Relaxed surfaces of BaNiC2 (P4/nmm)

Miller indices refer to the conventional cell with roughly a = 5.8 Å, c = 4.8 Å. A slab's termination, or an adsorbate's site, needn't be the most stable one. Unless it was free, the lattice is the bulk crystal's, which may come from another functional.

A (100) slab (6 Ba, 12 C and 6 Ni atoms), relaxed in PBEsol:
24
Lattice="4.856 0 0 0 5.7806 0 0 0 30.2514" pbc="T T F"
C 3.194 1.445 7.925
Ni 0.126 1.445 7.99
C 1.911 1.445 7.973
Ba 2.107 4.335 7.978
Ni 0.19 4.335 10.706
Ba 3.467 1.445 10.806
C 1.976 4.335 10.759
C 3.258 4.335 10.756
Ni 0.048 1.445 13.737
C 1.835 1.445 13.707
C 3.116 1.445 13.709
Ba 1.734 4.335 13.654
C 1.74 4.335 16.543
C 3.021 4.335 16.544
Ni 4.808 4.335 16.514
Ba 3.122 1.445 16.597
Ba 1.389 4.335 19.445
C 1.598 1.445 19.496
C 2.88 1.445 19.492
Ni 4.666 1.445 19.546
Ba 2.749 1.445 22.273
C 1.662 4.335 22.327
C 2.945 4.335 22.278
Ni 4.73 4.335 22.261

A (112) slab (10 Ba, 20 C and 10 Ni atoms), relaxed in PBEsol with the first 16 atoms held:
40
Lattice="8.1749 0 0 0 9.5085 0 0 0 25.8604" pbc="T T F"
C 2.044 3.393 11.525
C 6.131 3.393 11.525
Ba 0 5.873 11.698
Ni 2.044 8.474 12.075
Ni 6.131 8.474 12.075
Ba 0 1.567 12.452
C 2.044 4.047 12.625
C 6.131 4.047 12.625
C 2.044 9.387 13.612
C 6.131 9.387 13.612
Ba 4.087 2.359 13.785
Ni 2.044 4.96 14.162
Ni 6.131 4.96 14.162
Ba 4.087 7.561 14.54
C 2.044 0.533 14.713
C 6.131 0.533 14.713
C 7.641 4.004 8.243
Ni 6.707 5.543 8.462
C 0.319 3.075 8.633
Ni 0.923 5.144 8.94
Ba 0.046 8.902 8.961
C 6.186 6.952 9.406
C 1.735 6.605 9.626
Ni 1.5 2.797 9.939
Ni 6.875 3.23 9.88
Ba 4.022 0.328 10.391
Ba 4.09 5.213 10.447
C 2.026 7.536 10.482
C 6.084 7.686 10.461
C 1.998 5.853 15.727
C 6.182 5.856 15.728
Ba 0.002 8.339 15.949
Ba 0.005 3.754 16.119
Ni 2.221 1.555 16.15
Ni 5.951 1.552 16.15
C 1.966 6.46 16.848
C 6.208 6.458 16.85
C 3.447 2.37 17.168
C 4.73 2.374 17.172
Ba 4.084 5.056 17.794

A (301) slab (12 Ba, 24 C and 12 Ni atoms), relaxed in PBEsol:
48
Lattice="5.7806 0 0 0 15.673 0 0 0 27.4416" pbc="T T F"
Ba 1.381 1.815 8.838
C 4.401 0.991 9.124
C 4.17 2.253 9.052
Ni 4.031 3.973 9.586
C 1.706 11.16 9.581
Ba 4.562 12.275 9.832
Ni 5.366 15.361 9.886
C 1.666 12.369 9.968
C 4.116 5.586 10.342
Ba 1.265 5.985 10.548
Ni 1.407 14.074 10.52
C 4.229 6.744 10.883
C 1.035 0.091 11.089
C 1.27 1.243 11.648
Ni 4.453 8.376 11.599
Ba 4.19 1.699 11.962
Ba 1.645 10.104 12.144
C 4.531 10.075 12.147
Ni 1.356 2.943 12.205
C 4.458 11.299 12.527
C 1.319 4.568 12.956
Ni 4.265 12.966 13.161
C 1.293 5.725 13.51
Ba 4.181 5.909 13.711
Ba 1.291 14.428 13.667
C 4.184 14.612 13.869
Ni 1.375 7.37 14.218
C 4.21 0.095 14.423
C 1.567 9.038 14.851
Ni 4.247 1.721 15.173
Ba 4.535 10.232 15.234
C 1.641 10.262 15.231
Ba 1.3 2.964 15.417
C 4.16 3.421 15.731
Ni 1.563 11.961 15.779
C 3.925 4.572 16.29
C 1.338 13.593 16.496
Ba 4.155 14.352 16.83
Ni 4.298 6.262 16.858
C 1.226 14.75 17.036
C 4.556 7.968 17.41
Ni 2.476 4.975 17.492
Ba 1.672 8.062 17.546
Ni 1.141 0.691 17.792
C 4.596 9.176 17.798
C 1.28 2.411 18.326
C 1.511 3.673 18.255
Ba 4.271 2.849 18.54

A (301) slab (18 Ba, 36 C and 18 Ni atoms), relaxed in PBEsol:
72
Lattice="5.7806 0 0 0 15.673 0 0 0 32.8146" pbc="T T F"
Ba 1.418 1.71 8.977
C 4.206 2.253 9.183
C 4.408 0.991 9.318
Ni 4.09 4.001 9.618
C 1.679 11.234 9.569
Ba 4.53 12.318 9.851
C 1.632 12.415 10.034
Ni 5.321 15.36 10.133
C 4.172 5.654 10.286
Ba 1.315 6.005 10.483
Ni 1.382 14.077 10.713
C 4.266 6.834 10.782
C 1.035 0.097 11.283
Ni 4.426 8.465 11.524
C 1.294 1.264 11.796
Ba 4.231 1.836 12.13
C 4.48 10.136 12.16
Ba 1.59 10.228 12.17
Ni 1.4 2.979 12.311
C 4.439 11.359 12.549
C 1.378 4.641 12.948
Ni 4.328 13.046 13.148
C 1.347 5.822 13.448
Ba 4.237 6.143 13.615
Ba 1.355 14.661 13.929
C 4.247 14.659 13.929
Ni 1.375 7.474 14.136
C 4.225 0.126 14.51
C 1.495 9.107 14.858
Ni 4.213 1.762 15.261
Ba 4.446 10.45 15.329
C 1.553 10.281 15.365
Ba 1.352 3.532 15.639
C 4.242 3.472 15.772
Ni 1.532 11.941 16.026
C 4.301 4.692 16.158
C 1.41 13.612 16.657
Ni 4.422 6.363 16.789
C 1.351 14.833 17.042
Ba 4.242 14.772 17.176
C 4.443 8.023 17.45
Ba 1.556 7.854 17.486
Ni 1.323 0.869 17.553
C 4.386 9.197 17.957
C 1.335 2.505 18.304
Ni 4.266 10.831 18.678
C 1.356 3.645 18.886
Ba 4.246 3.643 18.886
Ba 1.346 12.161 19.2
C 4.238 12.482 19.366
Ni 1.437 5.258 19.667
C 4.268 13.664 19.866
C 1.548 6.945 20.266
Ni 4.29 15.326 20.504
Ba 4.481 8.076 20.645
Ba 1.341 0.795 20.685
C 1.589 8.169 20.654
C 4.184 1.367 21.019
Ni 1.536 9.839 21.291
C 3.925 2.534 21.532
C 1.376 11.471 22.032
Ni 4.272 4.227 22.101
Ba 4.206 12.3 22.332
C 1.282 12.651 22.528
Ni 2.431 2.945 22.681
C 4.523 5.889 22.781
Ba 1.64 5.987 22.964
C 4.57 7.07 23.246
Ni 1.2 14.303 23.197
C 1.518 1.64 23.496
C 1.315 0.378 23.631
Ba 4.309 0.921 23.837
